Relaxed structures: Fm-3m Au(111) on Ia-3 Lu2O3(100)

15 cells of Au(111) on 1 of Lu2O3(100), with [3-41] along [001]; the film is strained by −0.4% and −4.2% in the plane and +3.0% along its normal. The learned potential PET-MAD placed the film on the substrate, for up to three pairs of terminations. DFT then relaxed up to 6 Å on each side of the interface, with the rest of the substrate held and the rest of the film rigid, and the same atoms of each slab alone.

The strained slab of Fm-3m Au(111) alone (Au75), relaxed in r2SCAN+rVV10:
75
Lattice="10.2395 0 0 0 10.2395 0 0 0 23.04" pbc="T T F"
Au 3.831 0.656 6.668
Au 6.562 1.339 6.668
Au 9.292 2.022 6.668
Au 1.783 2.704 6.668
Au 4.514 3.387 6.668
Au 7.245 4.069 6.668
Au 9.975 4.752 6.668
Au 2.466 5.435 6.668
Au 5.197 6.117 6.668
Au 7.927 6.8 6.668
Au 0.418 7.482 6.668
Au 3.149 8.165 6.668
Au 5.879 8.848 6.669
Au 8.61 9.53 6.668
Au 1.101 10.213 6.668
Au 9.755 0.45 9.129
Au 2.247 1.132 9.129
Au 4.977 1.815 9.129
Au 7.708 2.497 9.129
Au 0.199 3.18 9.129
Au 2.929 3.863 9.129
Au 5.66 4.545 9.129
Au 8.39 5.228 9.129
Au 0.881 5.911 9.129
Au 3.612 6.593 9.129
Au 6.342 7.276 9.129
Au 9.073 7.958 9.129
Au 1.564 8.641 9.129
Au 4.294 9.324 9.129
Au 7.025 10.006 9.129
Au 5.419 0.221 11.524
Au 8.15 0.903 11.524
Au 0.641 1.586 11.524
Au 3.371 2.268 11.524
Au 6.102 2.951 11.524
Au 8.832 3.634 11.524
Au 1.323 4.316 11.524
Au 4.054 4.999 11.524
Au 6.784 5.682 11.524
Au 9.515 6.364 11.524
Au 2.006 7.047 11.524
Au 4.737 7.729 11.524
Au 7.467 8.412 11.524
Au 10.197 9.095 11.524
Au 2.689 9.777 11.524
Au 3.822 0.674 13.974
Au 6.553 1.357 13.974
Au 9.284 2.039 13.974
Au 1.774 2.722 13.974
Au 4.505 3.405 13.974
Au 7.236 4.087 13.974
Au 9.966 4.77 13.974
Au 2.457 5.452 13.974
Au 5.188 6.135 13.974
Au 7.918 6.818 13.974
Au 0.409 7.5 13.974
Au 3.14 8.183 13.974
Au 5.87 8.866 13.974
Au 8.601 9.548 13.974
Au 1.092 10.231 13.974
Au 9.745 0.448 16.489
Au 2.236 1.13 16.489
Au 4.966 1.813 16.489
Au 7.697 2.495 16.489
Au 0.188 3.178 16.489
Au 2.919 3.861 16.489
Au 5.649 4.543 16.489
Au 8.38 5.226 16.489
Au 0.871 5.909 16.489
Au 3.601 6.591 16.489
Au 6.332 7.274 16.489
Au 9.062 7.957 16.489
Au 1.553 8.639 16.489
Au 4.284 9.322 16.489
Au 7.014 10.005 16.489

The interface (Au75Lu64O96), relaxed in r2SCAN+rVV10:
235
Lattice="10.2395 0 0 0 10.2395 0 0 0 48" pbc="T T F"
O 6.517 3.846 6.874
O 8.832 6.405 6.871
Lu 7.676 5.127 8.014
Lu 5.659 2.553 8.107
Lu 9.704 7.688 8.11
Lu 2.559 0.004 8.5
O 3.798 1.747 8.895
O 1.325 8.504 8.895
O 6.686 1.093 9.184
O 9.054 3.707 9.167
O 6.299 6.54 9.165
O 8.674 9.147 9.181
O 1.27 1.055 9.674
O 6.228 3.75 9.713
O 9.127 6.491 9.711
O 3.849 9.192 9.675
Lu 7.818 2.479 10.406
Lu 7.538 7.766 10.404
Lu 5.226 0.359 10.516
Lu 10.132 9.886 10.516
Lu 2.593 2.447 10.601
Lu 9.99 4.841 10.632
Lu 5.369 5.402 10.632
Lu 2.527 7.798 10.601
O 9.189 1.201 11.598
O 3.978 3.891 11.552
O 1.143 6.353 11.551
O 6.17 9.043 11.598
O 1.203 3.571 11.848
O 3.92 6.671 11.847
O 3.575 1.12 11.88
O 1.545 9.122 11.88
O 6.389 1.565 12.028
O 8.62 3.979 11.962
O 6.742 6.266 11.96
O 8.974 8.679 12.027
Lu 2.561 5.123 12.739
Lu 7.679 0.001 12.809
Lu 4.814 2.562 13.119
Lu 9.9 2.554 13.127
Lu 0.304 7.681 13.119
Lu 5.458 7.688 13.126
Lu 2.559 0 13.473
Lu 7.678 5.121 13.514
O 1.23 1.562 14.261
O 6.349 3.558 14.261
O 9.01 6.682 14.261
O 3.89 8.678 14.261
O 8.678 1.11 14.382
O 3.558 4.01 14.382
O 1.562 6.229 14.382
O 6.682 9.13 14.382
O 4.01 1.23 14.714
O 9.13 3.89 14.714
O 6.229 6.349 14.714
O 1.11 9.01 14.714
Lu 0 0.339 15.712
Lu 2.56 2.56 15.712
Lu 7.68 2.56 15.712
Lu 5.12 4.78 15.712
Lu 0 5.459 15.712
Lu 2.56 7.68 15.712
Lu 7.68 7.68 15.712
Lu 5.12 9.9 15.712
O 6.229 1.23 16.71
O 1.11 3.89 16.71
O 4.01 6.349 16.71
O 9.13 9.01 16.71
O 1.562 1.11 17.042
O 6.682 4.01 17.042
O 8.678 6.229 17.042
O 3.558 9.13 17.042
O 9.01 1.562 17.162
O 3.89 3.558 17.162
O 1.23 6.682 17.162
O 6.349 8.678 17.162
Lu 7.68 0 17.932
Lu 2.56 5.12 17.932
Lu 0.339 2.56 18.272
Lu 5.459 2.56 18.272
Lu 4.78 7.68 18.272
Lu 9.9 7.68 18.272
Lu 2.56 0 18.611
Lu 7.68 5.12 18.611
O 3.89 1.562 19.381
O 9.01 3.558 19.381
O 6.349 6.682 19.381
O 1.23 8.678 19.381
O 6.682 1.11 19.501
O 1.562 4.01 19.501
O 3.558 6.229 19.501
O 8.678 9.13 19.501
O 1.11 1.23 19.834
O 6.229 3.89 19.834
O 9.13 6.349 19.834
O 4.01 9.01 19.834
Lu 5.12 0.339 20.831
Lu 2.56 2.56 20.831
Lu 7.68 2.56 20.831
Lu 0 4.78 20.831
Lu 5.12 5.459 20.831
Lu 2.56 7.68 20.831
Lu 7.68 7.68 20.831
Lu 0 9.9 20.831
O 9.13 1.23 21.829
O 4.01 3.89 21.829
O 1.11 6.349 21.829
O 6.229 9.01 21.829
O 3.558 1.11 22.162
O 8.678 4.01 22.162
O 6.682 6.229 22.162
O 1.562 9.13 22.162
O 6.349 1.562 22.282
O 1.23 3.558 22.282
O 3.89 6.682 22.282
O 9.01 8.678 22.282
Lu 7.68 -0.001 23.026
Lu 2.561 5.119 22.999
Lu 4.777 2.546 23.395
Lu 9.929 2.555 23.397
Lu 0.348 7.689 23.399
Lu 5.435 7.681 23.401
Lu 2.568 10.232 23.729
Lu 7.684 5.117 23.793
O 1.255 1.553 24.488
O 3.51 3.984 24.549
O 3.878 8.678 24.506
O 8.698 1.099 24.596
O 1.617 6.248 24.556
O 6.67 9.135 24.601
O 6.325 3.576 24.665
O 9.047 6.653 24.668
O 4.056 1.205 24.922
O 1.085 9.021 24.921
O 9.107 3.875 24.969
O 6.264 6.359 24.967
Lu 4.9 4.829 25.848
Lu 7.72 2.387 25.885
Lu 0.233 5.4 25.859
Lu 7.654 7.844 25.882
Lu 0.062 0.329 25.981
Lu 2.654 2.466 26.039
Lu 5.075 9.902 26.003
Lu 2.481 7.764 26.057
O 8.958 9.172 26.841
O 6.439 1.044 26.855
O 1.136 3.784 26.877
O 3.998 6.436 26.872
O 1.548 1.114 27.276
O 3.921 3.67 27.266
O 1.223 6.546 27.284
O 3.608 9.091 27.307
O 9.022 1.677 27.437
O 6.375 8.545 27.454
Lu 7.712 10.232 28.111
Lu 2.572 5.101 28.151
Lu 0.499 2.422 28.424
Lu 4.673 7.766 28.426
O 3.873 6.102 29.533
O 1.383 4.015 29.551
Au 9.309 0.921 30.841
Au 8.582 8.455 30.773
Au 6.587 0.211 30.862
Au 7.251 2.913 30.923
Au 1.027 9.11 30.932
Au 3.882 9.742 30.934
Au 4.586 2.17 31.049
Au 5.293 4.936 31.04
Au 7.907 5.73 30.993
Au 1.835 1.444 31.138
Au 9.87 3.675 31.187
Au 0.305 6.447 31.189
Au 5.929 7.764 31.184
Au 3.019 7.137 31.261
Au 2.589 4.139 31.353
Au 6.093 1.75 33.541
Au 8.784 2.432 33.531
Au 6.759 4.487 33.49
Au 4.723 6.543 33.542
Au 2.625 8.624 33.535
Au 8.095 9.956 33.509
Au 0.574 0.408 33.551
Au 3.354 1.083 33.562
Au 1.262 3.11 33.598
Au 4.055 3.805 33.587
Au 9.465 5.196 33.582
Au 1.956 5.87 33.58
Au 7.448 7.234 33.571
Au 10.134 7.963 33.56
Au 5.372 9.29 33.57
Au 4.942 0.654 35.973
Au 7.673 1.336 35.973
Au 0.164 2.019 35.973
Au 2.894 2.702 35.973
Au 5.625 3.384 35.973
Au 8.355 4.067 35.973
Au 0.846 4.749 35.973
Au 3.577 5.432 35.973
Au 6.307 6.115 35.973
Au 9.038 6.797 35.973
Au 1.529 7.48 35.973
Au 4.26 8.163 35.973
Au 6.99 8.845 35.973
Au 9.721 9.528 35.973
Au 2.212 10.21 35.973
Au 6.537 0.202 38.423
Au 9.267 0.885 38.423
Au 1.758 1.568 38.423
Au 4.489 2.25 38.423
Au 7.219 2.933 38.423
Au 9.95 3.616 38.423
Au 2.441 4.298 38.423
Au 5.171 4.981 38.423
Au 7.902 5.664 38.423
Au 0.393 6.346 38.423
Au 3.123 7.029 38.423
Au 5.854 7.711 38.423
Au 8.585 8.394 38.423
Au 1.076 9.077 38.423
Au 3.806 9.759 38.423
Au 0.619 0.424 40.938
Au 3.35 1.106 40.938
Au 6.08 1.789 40.938
Au 8.811 2.471 40.938
Au 1.302 3.154 40.938
Au 4.032 3.837 40.938
Au 6.763 4.519 40.938
Au 9.493 5.202 40.938
Au 1.985 5.885 40.938
Au 4.715 6.567 40.938
Au 7.446 7.25 40.938
Au 10.176 7.933 40.938
Au 2.667 8.615 40.938
Au 5.398 9.298 40.938
Au 8.128 9.98 40.938
